Relaxed point defects in BaGe2O5 (Cmce)

Each is one defect in a periodic cell, named by the atoms that it adds and removes. Nearby atoms may have rearranged, and its site needn't be the most stable one. Unless it was free, the lattice is the bulk crystal's, which may come from another functional.

P in place of one Ge atom (Ba12Ge23O60P, charge +1), loosely relaxed in r2SCAN:
96
Lattice="-8.319 -4.937 0 8.319 -4.937 0 0 0 14.3591" pbc="T T T"
Ba 0 -8.242 1.1
Ba -2.77 -3.304 1.099
Ba 2.769 -3.303 1.101
O -4.13 -5.815 1.337
O -1.428 -5.809 1.318
O 1.427 -5.808 1.318
O 4.129 -5.814 1.336
O -2.768 -8.196 1.421
O 2.766 -8.196 1.419
O -1.305 -0.84 1.443
O 1.304 -0.839 1.441
O -0.001 -3.232 1.453
Ge -0.001 -4.944 2.004
Ge -5.536 -4.943 2.052
Ge 5.534 -4.944 2.053
Ge -2.754 -6.621 2.57
Ge 2.751 -6.622 2.569
Ge 0 -1.686 2.666
O -2.772 -4.98 3.408
O 2.773 -4.981 3.407
O 4.118 -7.407 3.55
O -4.118 -7.404 3.555
O -1.368 -7.38 3.556
O 1.367 -7.38 3.556
O -1.391 -2.443 3.631
O 1.393 -2.443 3.627
O 0 -0.098 3.707
O -5.531 -4.996 3.798
O 5.532 -4.999 3.8
O 0.001 -4.949 3.751
Ge 0 -6.61 4.51
Ge -2.844 -1.752 4.516
Ge 2.84 -1.748 4.518
Ge -2.777 -4.996 5.149
Ge 2.775 -4.995 5.149
P 0.003 -0.059 5.237
O 0.001 -8.43 5.678
O -2.779 -3.278 5.735
O 2.778 -3.279 5.735
O -4.221 -5.862 5.833
O -1.338 -5.878 5.818
O 1.338 -5.88 5.818
O 4.219 -5.865 5.831
O -1.243 -0.769 5.835
O 1.25 -0.774 5.831
Ba 0.001 -3.324 6.046
Ba -5.567 -3.351 6.054
Ba 5.564 -3.348 6.052
Ba -5.544 -6.555 8.365
Ba 5.546 -6.554 8.366
Ba 0.001 -6.547 8.374
O -1.427 -8.976 8.51
O 1.428 -8.977 8.51
O -4.201 -4.045 8.504
O -1.347 -4.043 8.503
O 1.348 -4.043 8.505
O 4.203 -4.047 8.503
O -2.772 -6.604 8.606
O 2.774 -6.605 8.605
O 0.001 -1.669 8.608
Ge 0.001 -9.838 9.199
Ge -2.774 -4.901 9.2
Ge 2.776 -4.902 9.2
Ge -2.772 -8.178 9.778
Ge 2.773 -8.178 9.779
Ge 0.001 -3.239 9.781
O -5.543 -4.898 10.587
O 0 -4.898 10.585
O 5.544 -4.898 10.587
O -1.389 -7.441 10.768
O 1.388 -7.441 10.766
O -4.153 -2.502 10.757
O -1.387 -2.502 10.763
O 1.386 -2.502 10.766
O 4.153 -2.503 10.755
O 0 -9.838 10.944
O -2.77 -4.899 10.944
O 2.771 -4.899 10.944
Ge -2.771 -3.24 11.75
Ge 0 -8.179 11.75
Ge 2.772 -3.24 11.75
Ge -5.544 -4.897 12.332
Ge 0.001 -4.898 12.33
Ge 5.545 -4.897 12.332
O 0.001 -6.603 12.922
O -2.769 -1.663 12.927
O 2.77 -1.663 12.927
O -1.345 -8.98 13.025
O 1.345 -8.979 13.023
O -4.117 -4.036 13.019
O -1.425 -4.036 13.021
O 1.426 -4.037 13.022
O 4.117 -4.035 13.018
Ba -2.774 -6.546 13.179
Ba 2.774 -6.547 13.179
Ba 0.001 -1.609 13.195

P in place of one Ge atom (Ba12Ge23O60P, charge -1), loosely relaxed in r2SCAN:
96
Lattice="-8.319 -4.937 0 8.319 -4.937 0 0 0 14.3591" pbc="T T T"
Ba -0.001 -8.247 0.952
Ba -2.775 -3.311 1.101
Ba 2.775 -3.312 1.101
O -4.125 -5.82 1.353
O -1.449 -5.826 1.391
O 1.449 -5.827 1.392
O 4.125 -5.82 1.352
O -1.34 -0.912 1.365
O 1.34 -0.913 1.366
O -2.776 -8.186 1.469
O 2.775 -8.186 1.47
O 0 -3.274 1.455
Ge -5.56 -4.96 2.025
Ge 0 -4.976 2.037
Ge 5.56 -4.96 2.025
Ge -2.774 -6.617 2.622
Ge 2.774 -6.617 2.622
Ge 0 -1.687 2.609
O -2.785 -4.957 3.438
O 2.785 -4.957 3.438
O 0 -0.02 3.414
O -4.159 -7.356 3.618
O -1.403 -7.36 3.633
O 1.404 -7.36 3.636
O 4.16 -7.356 3.617
O -1.374 -2.427 3.623
O 1.375 -2.427 3.623
O -5.553 -4.968 3.776
O 0 -4.971 3.787
O 5.553 -4.968 3.776
Ge 0 -6.631 4.577
Ge -2.767 -1.685 4.583
Ge 2.768 -1.685 4.584
Ge -2.775 -4.962 5.178
Ge 2.776 -4.962 5.178
Ge 0 -0.025 5.153
O 0 -8.199 5.766
O -2.772 -3.258 5.772
O 2.772 -3.258 5.772
O -4.205 -5.819 5.866
O -1.347 -5.818 5.868
O 1.347 -5.817 5.87
O 4.206 -5.82 5.866
O -1.423 -0.883 5.859
O 1.424 -0.883 5.859
Ba -5.542 -3.318 5.997
Ba -0.001 -3.317 6.02
Ba 5.543 -3.318 5.997
Ba 0.001 -6.532 8.238
Ba -5.537 -6.587 8.331
Ba -2.78 -1.65 8.33
O -6.871 -4.086 8.453
O -4.188 -4.083 8.497
O -1.331 -4.083 8.517
O 1.332 -4.081 8.517
O 4.19 -4.083 8.494
O 6.873 -4.086 8.453
O -2.767 -6.628 8.585
O 2.77 -6.628 8.583
O 0.001 -1.706 8.576
Ge 0.001 -9.869 9.1
Ge -2.759 -4.935 9.208
Ge 2.761 -4.935 9.206
Ge -5.52 -3.3 9.733
Ge 5.521 -3.301 9.731
Ge 0.001 -3.266 9.806
O -1.288 -7.502 10.627
O 1.29 -7.5 10.625
O -5.556 -4.909 10.612
O 5.556 -4.911 10.608
O 0.001 -4.869 10.694
O -4.198 -2.533 10.747
O -1.41 -2.475 10.715
O 1.411 -2.475 10.717
O 4.2 -2.533 10.745
O 0.001 -9.669 10.862
O -2.748 -4.907 10.946
O 2.75 -4.906 10.944
P 0.001 -8.125 11.456
Ge -2.774 -3.228 11.768
Ge 2.776 -3.228 11.767
Ge -5.43 -4.937 12.38
Ge 5.432 -4.939 12.376
Ge 0.001 -4.732 12.464
O -5.426 -6.643 12.901
O 5.427 -6.644 12.902
O -4.001 -4.066 13.015
O 4.003 -4.067 13.014
O -1.447 -3.844 13.03
O 1.451 -3.846 13.03
Ba -2.639 -6.611 13.201
Ba 2.64 -6.609 13.201
Ba 0.002 -1.437 13.183
O -6.726 -4.195 13.263
O 6.732 -4.195 13.252
O 0.002 -6.21 13.351

P in place of one Ge atom (Ba12Ge23O60P, atomic moments summing to 0.8 μB), loosely relaxed in r2SCAN:
96
Lattice="-8.319 -4.937 0 8.319 -4.937 0 0 0 14.3591" pbc="T T T"
Ba 0 -8.257 1.137
Ba -2.773 -3.317 1.15
Ba 2.774 -3.317 1.151
O -4.114 -5.831 1.34
O -1.424 -5.831 1.329
O 1.426 -5.833 1.33
O 4.115 -5.83 1.338
O -1.343 -0.885 1.328
O 1.344 -0.884 1.327
O -2.77 -8.202 1.431
O 2.77 -8.202 1.431
O 0.001 -3.26 1.435
Ge -5.544 -4.969 2.02
Ge 0.001 -4.968 2.017
Ge 5.545 -4.969 2.02
Ge -2.771 -6.628 2.605
Ge 2.773 -6.628 2.605
Ge 0.001 -1.686 2.603
O -2.768 -4.966 3.41
O 2.771 -4.966 3.41
O 0.001 -0.026 3.409
O -4.154 -7.362 3.598
O -1.385 -7.363 3.59
O 1.39 -7.363 3.594
O 4.159 -7.363 3.594
O -1.386 -2.421 3.591
O 1.39 -2.421 3.587
O -5.542 -4.967 3.767
O 0.001 -4.966 3.764
O 5.545 -4.967 3.767
Ge 0.001 -6.625 4.57
Ge -2.773 -1.687 4.576
Ge 2.775 -1.687 4.576
Ge -2.773 -4.963 5.153
Ge 2.773 -4.963 5.153
Ge 0 -0.028 5.154
O 0 -8.198 5.747
O -2.773 -3.26 5.747
O 2.773 -3.26 5.747
O -1.344 -5.822 5.843
O 1.345 -5.821 5.845
O 4.199 -5.823 5.849
O -1.428 -0.884 5.849
O 1.429 -0.886 5.847
O -4.198 -5.821 5.85
Ba -5.545 -3.315 6.026
Ba 0 -3.308 6.024
Ba 5.546 -3.315 6.026
Ba -5.536 -6.545 8.342
Ba 0.001 -6.528 8.296
Ba 5.537 -6.544 8.342
O -1.429 -8.952 8.523
O 1.43 -8.952 8.522
O -4.202 -4.036 8.528
O -1.346 -4.017 8.514
O 1.347 -4.017 8.515
O 4.203 -4.036 8.528
O -2.729 -6.606 8.654
O 2.729 -6.607 8.654
O 0 -1.626 8.651
Ge 0.001 -9.798 9.21
Ge -2.766 -4.888 9.209
Ge 2.767 -4.889 9.21
Ge -2.756 -8.192 9.793
Ge 2.756 -8.192 9.793
Ge 0 -3.236 9.798
O -5.578 -4.907 10.606
O 0 -4.911 10.582
O 5.577 -4.907 10.606
O -1.247 -7.523 10.833
O 1.246 -7.524 10.832
O -4.211 -2.512 10.81
O -1.391 -2.502 10.788
O 1.39 -2.503 10.789
O 4.21 -2.511 10.809
O 0 -9.685 10.979
O -2.78 -4.9 10.955
O 2.78 -4.901 10.955
P -0.001 -8.181 11.707
Ge -2.783 -3.245 11.779
Ge 2.783 -3.245 11.779
Ge 0.002 -4.954 12.332
Ge -5.581 -4.889 12.358
Ge 5.583 -4.889 12.358
O 0 -6.737 12.823
O -1.242 -8.913 12.928
O 1.245 -8.914 12.928
O -1.422 -4.084 13.034
O 1.425 -4.084 13.034
O -2.755 -1.658 12.955
O 2.755 -1.657 12.955
O -4.148 -4.037 13.05
O 4.15 -4.036 13.05
Ba -2.787 -6.541 13.223
Ba 2.79 -6.541 13.223
Ba 0 -1.644 13.209

P in place of one Ge atom (Ba12Ge23O60P, charge +1), loosely relaxed in HSE06:
96
Lattice="-8.319 -4.937 0 8.319 -4.937 0 0 0 14.3591" pbc="T T T"
Ba -0.002 -8.246 1.097
Ba -2.776 -3.31 1.1
Ba 2.775 -3.312 1.102
O -4.132 -5.82 1.347
O -1.427 -5.81 1.33
O 1.426 -5.811 1.331
O 4.131 -5.819 1.346
O -2.764 -8.203 1.434
O 2.762 -8.203 1.432
O -0.001 -3.238 1.466
O -1.306 -0.843 1.451
O 1.305 -0.843 1.45
Ge -5.536 -4.95 2.05
Ge -0.001 -4.948 2.004
Ge 5.534 -4.951 2.05
Ge -2.752 -6.623 2.574
Ge 2.751 -6.623 2.573
Ge -0.001 -1.685 2.669
O -2.772 -4.989 3.412
O 2.773 -4.989 3.411
O 4.117 -7.406 3.546
O -4.116 -7.403 3.552
O -1.365 -7.373 3.556
O 1.365 -7.373 3.556
O -1.392 -2.435 3.633
O 1.393 -2.435 3.629
O 0.001 -4.951 3.745
O 0 -0.104 3.715
O -5.531 -5.008 3.791
O 5.531 -5.01 3.791
Ge 0 -6.602 4.504
Ge -2.85 -1.755 4.509
Ge 2.846 -1.752 4.511
Ge -2.775 -5.001 5.147
Ge 2.775 -5.001 5.147
P 0 -0.059 5.242
O 0.003 -8.431 5.665
O -2.781 -3.285 5.72
O 2.779 -3.286 5.72
O -4.216 -5.868 5.819
O -1.338 -5.878 5.807
O 1.338 -5.878 5.807
O 4.216 -5.87 5.818
O -1.244 -0.768 5.827
O 1.25 -0.769 5.821
Ba 5.573 -3.363 6.048
Ba -0.003 -3.315 6.047
Ba -5.568 -3.358 6.051
Ba -5.543 -6.55 8.393
Ba 5.545 -6.551 8.391
Ba 0.001 -6.542 8.401
O -1.426 -8.974 8.523
O 1.427 -8.975 8.521
O -4.199 -4.045 8.516
O -1.348 -4.043 8.516
O 1.349 -4.041 8.516
O 4.201 -4.045 8.515
O -2.771 -6.598 8.617
O 2.773 -6.597 8.618
O 0.001 -1.664 8.62
Ge 0.001 -9.834 9.2
Ge -2.773 -4.897 9.203
Ge 2.774 -4.896 9.203
Ge -2.772 -8.177 9.784
Ge 2.773 -8.177 9.783
Ge 0.001 -3.237 9.786
O -5.543 -4.889 10.593
O 0 -4.888 10.592
O 5.544 -4.889 10.593
O -1.388 -7.446 10.77
O 1.388 -7.446 10.767
O -4.155 -2.508 10.759
O -1.388 -2.508 10.763
O 1.387 -2.508 10.767
O 4.154 -2.508 10.756
O 0 -9.828 10.939
O -2.771 -4.89 10.94
O 2.771 -4.89 10.94
Ge 0.001 -8.178 11.746
Ge -2.772 -3.239 11.746
Ge 2.773 -3.239 11.746
Ge -5.546 -4.893 12.33
Ge 0 -4.894 12.33
Ge 5.547 -4.893 12.33
O 0.001 -6.597 12.912
O -2.769 -1.657 12.917
O 2.77 -1.657 12.917
O -1.345 -8.979 13.015
O 1.346 -8.978 13.014
O -4.12 -4.034 13.008
O -1.424 -4.035 13.012
O 1.424 -4.036 13.013
O 4.12 -4.033 13.007
Ba -2.772 -6.541 13.154
Ba 2.773 -6.54 13.155
Ba 0 -1.607 13.166

P in place of one Ge atom (Ba12Ge23O60P, atomic moments summing to 0.8 μB), loosely relaxed in HSE06:
96
Lattice="-8.319 -4.937 0 8.319 -4.937 0 0 0 14.3591" pbc="T T T"
Ba -0.002 -8.219 1.119
Ba -2.772 -3.294 1.137
Ba 2.775 -3.298 1.137
O -4.141 -5.801 1.336
O -1.434 -5.777 1.312
O 1.435 -5.779 1.313
O 4.141 -5.8 1.335
O -2.789 -8.192 1.396
O 2.789 -8.192 1.396
O 0.001 -3.221 1.424
O -1.293 -0.812 1.441
O 1.294 -0.812 1.441
Ge -5.543 -4.926 2.043
Ge 0.001 -4.928 1.984
Ge 5.544 -4.927 2.042
Ge -2.779 -6.6 2.568
Ge 2.781 -6.599 2.568
Ge 0 -1.69 2.66
O -2.8 -4.977 3.426
O 2.801 -4.976 3.427
O -4.138 -7.374 3.547
O -1.397 -7.374 3.494
O 1.398 -7.375 3.494
O 4.141 -7.375 3.545
O -1.407 -2.459 3.571
O 1.409 -2.459 3.568
O 0 -4.954 3.724
O -5.566 -4.994 3.78
O 5.568 -4.994 3.78
O 0 -0.164 3.779
Ge 0 -6.62 4.477
Ge -2.809 -1.74 4.527
Ge 2.809 -1.74 4.526
Ge -2.856 -4.954 5.173
Ge 2.857 -4.955 5.173
P 0.001 -0.227 5.31
O -2.831 -3.24 5.722
O 2.832 -3.24 5.721
O -4.301 -5.828 5.818
O 4.303 -5.828 5.819
O -1.265 -0.971 5.823
O 1.266 -0.972 5.821
O 0 -8.704 5.887
O -1.482 -5.77 5.916
O 1.481 -5.768 5.916
Ba -2.683 -8.253 5.985
Ba 2.684 -8.249 5.985
Ba -0.003 -3.443 6.019
Ba -5.544 -6.554 8.337
Ba 5.546 -6.554 8.336
Ba 0.001 -6.544 8.326
O -1.432 -8.975 8.531
O 1.433 -8.976 8.53
O -4.198 -4.044 8.518
O -1.344 -4.035 8.532
O 1.346 -4.033 8.533
O 4.2 -4.045 8.517
O -2.773 -6.602 8.627
O 2.775 -6.602 8.627
O 0.001 -1.657 8.631
Ge 0.001 -9.829 9.203
Ge -2.772 -4.899 9.2
Ge 2.774 -4.898 9.2
Ge -2.773 -8.179 9.783
Ge 2.775 -8.179 9.782
Ge 0.001 -3.234 9.79
O -5.541 -4.893 10.593
O 0.001 -4.892 10.591
O 5.542 -4.893 10.593
O -1.391 -7.446 10.774
O 1.391 -7.446 10.771
O -4.155 -2.51 10.763
O -1.383 -2.505 10.776
O 1.382 -2.505 10.78
O 4.154 -2.51 10.76
O 0.001 -9.825 10.942
O -2.77 -4.89 10.939
O 2.77 -4.89 10.939
Ge 0.001 -8.174 11.744
Ge -2.771 -3.239 11.746
Ge 2.773 -3.239 11.746
Ge -5.544 -4.892 12.33
Ge 0.001 -4.892 12.328
Ge 5.547 -4.892 12.33
O 0.002 -6.595 12.912
O -2.769 -1.655 12.919
O 2.77 -1.654 12.92
O -1.345 -8.978 13.014
O 1.347 -8.977 13.013
O -4.116 -4.036 13.007
O -1.424 -4.036 13.011
O 1.426 -4.037 13.012
O 4.118 -4.034 13.005
Ba -2.775 -6.542 13.169
Ba 2.779 -6.54 13.169
Ba -0.001 -1.603 13.185

P in place of one Ge atom (Ba12Ge23O60P, charge -1), relaxed in HSE06:
96
Lattice="-8.319 -4.937 0 8.319 -4.937 0 0 0 14.3591" pbc="T T T"
Ba -2.783 -3.319 1.159
Ba 2.783 -3.319 1.159
Ba 0 -8.272 1.252
O -4.136 -5.836 1.308
O -1.429 -5.825 1.328
O 1.43 -5.826 1.328
O 4.137 -5.835 1.307
O -2.759 -8.212 1.436
O 2.76 -8.212 1.436
O 0 -3.282 1.401
O -1.308 -0.854 1.385
O 1.308 -0.854 1.385
Ge -5.541 -4.978 2.019
Ge 0 -4.974 2.004
Ge 5.541 -4.977 2.019
Ge -2.76 -6.619 2.602
Ge 2.76 -6.619 2.602
Ge 0 -1.768 2.645
O -2.843 -4.956 3.37
O 2.843 -4.956 3.369
O -1.452 -2.516 3.495
O 1.453 -2.516 3.494
O -4.13 -7.365 3.559
O 4.132 -7.364 3.556
O -1.361 -7.315 3.576
O 1.362 -7.315 3.576
O 0.001 -4.934 3.739
O -0.001 -0.266 3.724
O -5.585 -5.008 3.753
O 5.585 -5.008 3.753
Ge -2.781 -1.742 4.544
Ge 2.781 -1.743 4.544
Ge 0.001 -6.527 4.622
Ge -2.924 -4.893 5.117
Ge 2.924 -4.893 5.116
P -0.001 -0.259 5.309
O -2.923 -3.222 5.728
O 2.917 -3.222 5.727
O -1.313 -1.147 5.747
O 1.311 -1.144 5.746
O -4.312 -5.792 5.81
O 4.311 -5.791 5.809
O -1.495 -5.625 5.806
O 1.496 -5.628 5.806
Ba -2.529 -8.237 5.94
Ba 2.529 -8.24 5.941
O 0 -7.557 6.033
Ba 0.001 -3.454 6.058
Ba -5.528 -6.56 8.263
Ba 5.529 -6.56 8.262
Ba 0.001 -6.516 8.348
O -1.434 -8.991 8.532
O 1.434 -8.992 8.531
O -4.201 -4.043 8.536
O 4.202 -4.044 8.535
O -2.776 -6.596 8.637
O 2.777 -6.596 8.637
O -1.353 -4.022 8.555
O 1.354 -4.021 8.556
O 0.001 -1.661 8.64
Ge 0.001 -9.832 9.208
Ge -2.777 -4.896 9.218
Ge 2.779 -4.896 9.218
Ge -2.776 -8.184 9.783
Ge 2.776 -8.184 9.784
Ge 0 -3.223 9.81
O -5.54 -4.899 10.597
O 0 -4.873 10.619
O 5.54 -4.899 10.596
O -1.395 -7.454 10.783
O 1.394 -7.454 10.78
O -4.161 -2.511 10.776
O -1.381 -2.497 10.799
O 1.38 -2.497 10.802
O 4.159 -2.511 10.773
O 0 -9.825 10.949
O -2.768 -4.889 10.958
O 2.769 -4.889 10.958
Ge 0 -8.176 11.757
Ge -2.773 -3.233 11.755
Ge 2.774 -3.233 11.756
Ge -5.547 -4.893 12.333
Ge 5.548 -4.893 12.332
Ge 0.001 -4.886 12.352
O 0.001 -6.593 12.921
O -2.775 -1.655 12.924
O 2.776 -1.655 12.924
O -1.346 -8.98 13.021
O 1.346 -8.979 13.02
O -4.123 -4.035 13.016
O -1.429 -4.036 13.031
O 1.43 -4.037 13.032
O 4.124 -4.034 13.015
Ba -2.769 -6.547 13.199
Ba 2.77 -6.547 13.199
Ba 0.001 -1.599 13.222

La in place of one Ba atom (Ba11Ge24LaO60, charge -1), loosely relaxed in r2SCAN:
96
Lattice="-8.319 -4.937 0 8.319 -4.937 0 0 0 14.3591" pbc="T T T"
Ba -2.602 -3.307 1.176
Ba 2.598 -3.319 1.179
O 0.002 -2.655 1.189
O -1.453 -6.265 1.314
O 1.457 -6.238 1.315
O -4.119 -5.885 1.342
O 4.121 -5.887 1.343
O -6.964 -5.489 1.381
O 6.969 -5.482 1.38
O -5.368 -3.286 1.443
O 5.346 -3.288 1.441
La 0.011 -8.283 1.524
Ge -0.01 -5.034 1.757
Ge -5.434 -4.935 2.073
Ge 5.437 -4.933 2.072
Ge -2.792 -6.704 2.576
Ge 2.792 -6.697 2.577
Ge 0.001 -1.569 2.566
O -2.748 -5.022 3.37
O 2.751 -5.019 3.376
O 0.002 -9.854 3.497
O -1.38 -7.483 3.587
O 1.38 -7.479 3.586
O 4.147 -7.378 3.65
O 0 -5.092 3.616
O -1.393 -2.353 3.561
O 1.393 -2.354 3.563
O -4.146 -7.378 3.655
O -5.485 -4.959 3.825
O 5.487 -4.96 3.824
Ge -0.001 -6.641 4.54
Ge -2.778 -1.693 4.591
Ge 2.777 -1.693 4.594
Ge -2.79 -4.99 5.117
Ge 2.789 -4.989 5.122
Ge 0 -0.031 5.242
O -2.759 -3.29 5.728
O 2.759 -3.289 5.732
O 0.001 -8.201 5.806
O -1.36 -5.845 5.807
O 1.359 -5.844 5.81
O -4.193 -5.835 5.877
O 4.194 -5.837 5.876
Ba -0.001 -3.372 5.9
O -1.431 -0.911 5.883
O 1.431 -0.91 5.884
Ba -5.537 -3.318 6.051
Ba 5.537 -3.319 6.051
Ba -5.554 -6.547 8.349
Ba 0.001 -6.537 8.324
Ba 5.555 -6.547 8.349
O -1.428 -8.973 8.52
O 1.429 -8.973 8.52
O -4.202 -4.035 8.522
O -1.344 -4.039 8.507
O 1.344 -4.039 8.508
O 4.203 -4.036 8.521
O -2.775 -6.596 8.616
O 2.775 -6.597 8.616
O 0 -1.651 8.624
Ge 0 -9.823 9.221
Ge -2.771 -4.893 9.21
Ge 2.772 -4.892 9.21
Ge -2.771 -8.166 9.798
Ge 2.772 -8.165 9.798
Ge 0 -3.232 9.785
O -5.55 -4.884 10.609
O 0 -4.882 10.602
O 5.55 -4.885 10.608
O -1.381 -7.424 10.763
O 1.38 -7.424 10.762
O -4.153 -2.496 10.771
O -1.395 -2.498 10.759
O 1.394 -2.497 10.761
O 4.153 -2.496 10.768
O 0.001 -9.805 10.961
O -2.774 -4.893 10.952
O 2.774 -4.893 10.952
Ge 0 -8.147 11.779
Ge -2.771 -3.234 11.767
Ge 2.771 -3.233 11.766
Ge -5.547 -4.878 12.359
Ge 0 -4.879 12.352
Ge 5.548 -4.878 12.358
O 0 -6.583 12.924
O -2.768 -1.649 12.933
O 2.768 -1.649 12.932
O -1.348 -8.937 13.04
O 1.348 -8.936 13.041
O -4.109 -4.028 13.033
O -1.437 -4.026 13.024
O 1.437 -4.026 13.024
O 4.108 -4.029 13.031
Ba 0.001 -1.541 13.236
Ba -2.779 -6.56 13.265
Ba 2.779 -6.557 13.262

La in place of one Ba atom (Ba11Ge24LaO60, atomic moments summing to 0.8 μB), loosely relaxed in r2SCAN:
96
Lattice="-8.319 -4.937 0 8.319 -4.937 0 0 0 14.3591" pbc="T T T"
Ba -2.77 -3.327 1.121
Ba 2.772 -3.328 1.121
O -4.111 -5.851 1.295
O -1.383 -5.916 1.295
O 1.38 -5.922 1.297
O 4.111 -5.848 1.294
O -1.295 -0.808 1.309
O 1.297 -0.807 1.307
O -2.668 -8.214 1.389
O 2.672 -8.216 1.39
O 0.002 -3.27 1.388
La 0.003 -8.258 1.492
Ge -5.531 -4.982 1.983
Ge 0 -4.973 1.988
Ge 5.533 -4.981 1.982
Ge -2.769 -6.642 2.566
Ge 2.773 -6.643 2.567
Ge 0.002 -1.696 2.577
O -2.739 -4.987 3.376
O 2.744 -4.988 3.376
O 0.003 -0.012 3.406
O -1.313 -7.394 3.493
O 1.322 -7.396 3.5
O -1.4 -2.414 3.543
O 1.409 -2.414 3.536
O -4.134 -7.381 3.568
O 4.144 -7.381 3.562
O -5.522 -4.975 3.732
O 0.003 -4.97 3.739
O 5.529 -4.975 3.732
Ge 0.002 -6.618 4.584
Ge -2.783 -1.695 4.557
Ge 2.787 -1.696 4.557
Ge -2.777 -4.972 5.127
Ge 2.778 -4.971 5.127
Ge 0.001 -0.026 5.168
O -2.769 -3.275 5.729
O 2.771 -3.275 5.73
O 0.001 -8.199 5.754
O -1.355 -5.861 5.804
O 1.356 -5.859 5.806
O -4.197 -5.838 5.824
O 4.198 -5.839 5.821
O -1.429 -0.898 5.824
O 1.431 -0.9 5.822
Ba 0.001 -3.324 6.02
Ba -5.535 -3.334 6.053
Ba 5.537 -3.333 6.053
Ba -5.546 -6.558 8.342
Ba 0.001 -6.562 8.349
Ba 5.548 -6.558 8.342
O -1.427 -8.989 8.534
O 1.429 -8.99 8.533
O -4.205 -4.055 8.523
O -1.343 -4.054 8.512
O 1.345 -4.052 8.514
O 4.207 -4.056 8.522
O -2.768 -6.613 8.618
O 2.77 -6.613 8.618
O 0.001 -1.67 8.618
Ge 0.001 -9.846 9.23
Ge -2.771 -4.909 9.209
Ge 2.774 -4.909 9.209
Ge -2.77 -8.186 9.801
Ge 2.771 -8.186 9.802
Ge 0.001 -3.248 9.789
O -5.549 -4.898 10.623
O 0 -4.901 10.604
O 5.549 -4.898 10.623
O -1.386 -7.448 10.787
O 1.385 -7.448 10.785
O -4.157 -2.504 10.769
O -1.39 -2.506 10.761
O 1.388 -2.506 10.765
O 4.155 -2.504 10.766
O 0.001 -9.838 10.974
O -2.772 -4.899 10.953
O 2.772 -4.899 10.953
Ge 0.001 -8.177 11.791
Ge -2.771 -3.238 11.759
Ge 2.773 -3.237 11.759
Ge -5.553 -4.892 12.371
Ge 0.001 -4.897 12.353
Ge 5.556 -4.892 12.371
O 0.001 -6.6 12.943
O -2.768 -1.667 12.939
O 2.77 -1.667 12.939
O -4.115 -4.032 13.038
O -1.43 -4.033 13.03
O 1.433 -4.034 13.032
O 4.117 -4.031 13.037
O -1.332 -8.967 13.068
O 1.335 -8.966 13.067
Ba -2.762 -6.551 13.189
Ba 2.764 -6.552 13.188
Ba 0.001 -1.603 13.199
